Relaxed structures: P63/mmc Mo2GaC(0001) on R-3 CrCl3(0001)

4 cells of Mo2GaC(0001) on 1 of CrCl3(0001), with [2-1-10] along [2-1-10]; the film is strained by −2.3% and −2.3% in the plane and +3.3% along its normal. The learned potential PET-MAD placed the film on the substrate, for up to three pairs of terminations. DFT then relaxed up to 6 Å on each side of the interface, with the rest of the substrate held and the rest of the film rigid, and the same atoms of each slab alone.

The interface (8 C, 24 Cl, 8 Cr, 8 Ga and 16 Mo atoms), relaxed in r2SCAN+rVV10:
64
Lattice="5.9515 0 0 2.9758 5.1542 0 0 0 48" pbc="T T F"
Cl 1.925 0.096 7.191
Cl 4.906 1.619 7.191
Cl 2.096 3.439 7.191
Cr 0 0 8.524
Cr 2.976 1.718 8.52
Cl 4.021 0.099 9.854
Cl 1.051 1.622 9.854
Cl 3.855 3.433 9.854
Cl 5.072 1.721 12.925
Cl 7.877 3.532 12.925
Cl 4.906 5.055 12.925
Cr 0 0 14.254
Cr 5.952 3.436 14.259
Cl 6.831 1.715 15.588
Cl 4.021 3.535 15.588
Cl 7.002 5.059 15.588
Cl 2.096 0.003 18.66
Cl 4.901 1.814 18.66
Cl 1.93 3.337 18.66
Cr 2.976 1.718 19.993
Cr 5.952 3.436 19.988
Cl 6.997 1.817 21.322
Cl 4.027 3.34 21.322
Cl 6.831 5.151 21.322
Cl 4.973 1.701 24.385
Cl 2.022 3.422 24.391
Cl 4.947 5.15 24.382
Cr 0.017 0.004 25.647
Cr 2.989 1.719 25.641
Cl 4.053 0.122 27.155
Cl 1.058 1.615 27.174
Cl 3.852 3.462 27.181
Mo 4.444 0.819 29.573
Mo 1.464 0.902 29.573
Mo 3.028 3.444 29.572
Mo 5.952 3.44 29.581
C 0.004 0.004 30.726
C 2.96 0.005 30.723
C 1.501 2.598 30.72
C 4.476 2.562 30.723
Mo 5.958 1.721 31.949
Mo 7.443 4.301 31.948
Mo 2.979 1.723 31.952
Mo 4.468 4.298 31.95
Ga 1.488 0.859 34.071
Ga 4.464 0.859 34.071
Ga 2.976 3.436 34.071
Ga 5.952 3.436 34.071
Mo 2.977 1.723 36.206
Mo 5.952 1.723 36.206
Mo 4.465 4.3 36.206
Mo 7.44 4.3 36.206
C 2.976 0.005 37.439
C 5.952 0.005 37.439
C 4.464 2.582 37.439
C 7.44 2.582 37.439
Mo 1.494 0.866 38.652
Mo 4.47 0.866 38.652
Mo 2.982 3.443 38.652
Mo 5.958 3.443 38.652
Ga 2.976 1.723 40.776
Ga 5.952 1.723 40.776
Ga 4.464 4.3 40.776
Ga 7.44 4.3 40.776

The slab of R-3 CrCl3(0001) alone (24 Cl and 8 Cr atoms), relaxed in r2SCAN+rVV10:
32
Lattice="5.9515 0 0 2.9758 5.1542 0 0 0 33.6" pbc="T T F"
Cl 1.925 0.096 6.867
Cl 4.906 1.619 6.867
Cl 2.096 3.439 6.867
Cr 0 0 8.201
Cr 2.976 1.718 8.196
Cl 4.021 0.099 9.53
Cl 1.051 1.622 9.53
Cl 3.855 3.433 9.53
Cl 5.072 1.721 12.601
Cl 7.877 3.532 12.601
Cl 4.906 5.055 12.601
Cr 0 0 13.93
Cr 5.952 3.436 13.935
Cl 6.831 1.715 15.264
Cl 4.021 3.535 15.264
Cl 7.002 5.059 15.264
Cl 2.096 0.003 18.336
Cl 4.901 1.814 18.336
Cl 1.93 3.337 18.336
Cr 2.976 1.718 19.67
Cr 5.952 3.436 19.665
Cl 6.997 1.817 20.999
Cl 4.027 3.34 20.999
Cl 6.831 5.151 20.999
Cl 1.925 0.096 24.07
Cl 4.906 1.619 24.07
Cl 2.096 3.439 24.07
Cr 0 0 25.404
Cr 2.976 1.718 25.399
Cl 4.021 0.099 26.733
Cl 1.051 1.622 26.733
Cl 3.855 3.433 26.733

The strained slab of P63/mmc Mo2GaC(0001) alone (8 C, 8 Ga and 16 Mo atoms), relaxed in r2SCAN+rVV10:
32
Lattice="5.9515 0 0 2.9758 5.1542 0 0 0 25.6" pbc="T T F"
Mo 1.494 0.853 7.219
Mo 4.469 0.853 7.219
Mo 2.981 3.43 7.219
Mo 5.957 3.43 7.219
C 1.496 2.572 8.37
C 4.472 2.572 8.37
C 2.984 5.149 8.37
C 5.959 5.149 8.37
Mo 2.985 1.714 9.61
Mo 5.961 1.714 9.61
Mo 4.473 4.291 9.61
Mo 7.449 4.291 9.61
Ga 1.492 0.851 11.729
Ga 4.468 0.851 11.729
Ga 2.98 3.428 11.729
Ga 5.956 3.428 11.729
Mo 2.981 1.715 13.864
Mo 5.956 1.715 13.864
Mo 4.469 4.292 13.864
Mo 7.444 4.292 13.864
C 1.492 2.574 15.097
C 4.468 2.574 15.097
C 2.98 5.151 15.097
C 5.956 5.151 15.097
Mo 1.498 0.858 16.31
Mo 4.474 0.858 16.31
Mo 2.986 3.435 16.31
Mo 5.962 3.435 16.31
Ga 2.98 1.715 18.434
Ga 5.956 1.715 18.434
Ga 4.468 4.292 18.434
Ga 7.444 4.292 18.434

The interface (8 C, 24 Cl, 8 Cr, 8 Ga and 16 Mo atoms), relaxed in r2SCAN+rVV10:
64
Lattice="5.9515 0 0 2.9758 5.1542 0 0 0 50.4" pbc="T T F"
Cl 1.925 0.096 7.317
Cl 4.906 1.619 7.317
Cl 2.096 3.439 7.317
Cr 2.976 1.718 8.646
Cr 0 0 8.651
Cl 4.021 0.099 9.98
Cl 1.051 1.622 9.98
Cl 3.855 3.433 9.98
Cl 5.072 1.721 13.052
Cl 7.877 3.532 13.052
Cl 4.906 5.055 13.052
Cr 0 0 14.38
Cr 5.952 3.436 14.385
Cl 6.831 1.715 15.714
Cl 4.021 3.535 15.714
Cl 7.002 5.059 15.714
Cl 2.096 0.003 18.786
Cl 4.901 1.814 18.786
Cl 1.93 3.337 18.786
Cr 2.976 1.718 20.12
Cr 5.952 3.436 20.115
Cl 6.997 1.817 21.449
Cl 4.027 3.34 21.449
Cl 6.831 5.151 21.449
Cl 1.762 0.145 24.595
Cl 4.744 1.67 24.597
Cl 7.885 3.493 24.592
Cr 5.788 0.05 25.932
Cr 2.81 1.77 25.922
Cl 3.852 0.148 27.283
Cl 6.838 1.677 27.285
Cl 3.693 3.482 27.28
Ga 0.939 0.743 30.702
Ga 4.195 0.802 30.68
Ga 5.461 3.368 30.712
Ga 2.594 3.547 30.678
Mo 2.532 1.675 32.708
Mo 7.004 4.256 32.843
Mo 5.522 1.679 32.901
Mo 4.029 4.254 32.903
C 7.036 2.536 34.047
C 5.53 5.141 34.045
C 4.012 2.526 34.057
C 8.49 5.112 34.093
Mo 1.083 0.835 35.287
Mo 4.028 0.834 35.281
Mo 2.555 3.387 35.285
Mo 5.536 3.407 35.291
Ga 2.552 1.683 37.408
Ga 5.528 1.683 37.408
Ga 4.04 4.261 37.408
Ga 7.016 4.261 37.408
Mo 1.068 0.827 39.526
Mo 4.043 0.827 39.526
Mo 2.556 3.404 39.526
Mo 5.531 3.404 39.526
C 4.042 2.548 40.787
C 7.017 2.548 40.787
C 5.529 5.125 40.787
C 8.505 5.125 40.787
Mo 2.556 1.688 41.972
Mo 5.532 1.688 41.972
Mo 4.044 4.265 41.972
Mo 7.02 4.265 41.972

The strained slab of P63/mmc Mo2GaC(0001) alone (8 C, 8 Ga and 16 Mo atoms), relaxed in r2SCAN+rVV10:
32
Lattice="5.9515 0 0 2.9758 5.1542 0 0 0 25.6" pbc="T T F"
Ga 3.943 0.834 7.157
Ga 1.031 1.01 7.231
Ga 5.623 3.37 7.23
Ga 2.338 3.332 7.254
Mo 3.96 4.276 9.243
Mo 2.48 1.7 9.45
Mo 5.45 1.699 9.412
Mo 6.942 4.282 9.447
C 3.976 2.596 10.59
C 6.944 2.562 10.635
C 5.431 5.124 10.596
C 8.465 5.128 10.589
Mo 1.005 0.831 11.829
Mo 3.98 0.851 11.827
Mo 2.509 3.437 11.829
Mo 5.452 3.437 11.828
Ga 2.487 1.706 13.948
Ga 5.462 1.706 13.948
Ga 3.975 4.283 13.948
Ga 6.95 4.283 13.948
Mo 1.002 0.849 16.067
Mo 3.978 0.849 16.067
Mo 2.49 3.426 16.067
Mo 5.466 3.426 16.067
C 3.976 2.571 17.327
C 6.952 2.571 17.327
C 5.464 5.148 17.327
C 8.44 5.148 17.327
Mo 2.491 1.71 18.512
Mo 5.466 1.71 18.512
Mo 3.979 4.287 18.512
Mo 6.954 4.287 18.512
